Relaxed point defects in Nb3Pt (Pm-3n)

Each is one defect in a periodic cell, named by the atoms that it adds and removes. Nearby atoms may have rearranged, and its site needn't be the most stable one. Unless it was free, the lattice is the bulk crystal's, which may come from another functional.

One interstitial O atom (Nb12OPt4), relaxed in r2SCAN with the lattice free:
17
Lattice="-5.2454 0.0004 -5.2106 5.2454 0.0004 -5.2106 0 -5.2449 -5.2103" pbc="T T T"
Nb 0.003 -2.624 -11.725
Nb -2.62 -3.992 -10.384
Nb 2.625 -3.812 -10.353
Nb 0.003 -2.624 -9.119
Nb -1.366 -0.001 -7.855
Nb 1.191 -0.001 -7.886
Pt 2.625 -2.699 -7.803
Pt -2.62 -2.549 -7.803
Nb 0.003 -2.624 -6.514
O 2.625 -0.002 -6.514
Nb -2.62 -1.255 -5.174
Pt -5.168 -0.001 -5.225
Pt -0.072 -0.001 -5.225
Nb 2.625 -1.436 -5.143
Nb 0.003 -2.624 -3.909
Nb -1.186 -0.001 -2.675
Nb 1.371 -0.002 -2.644
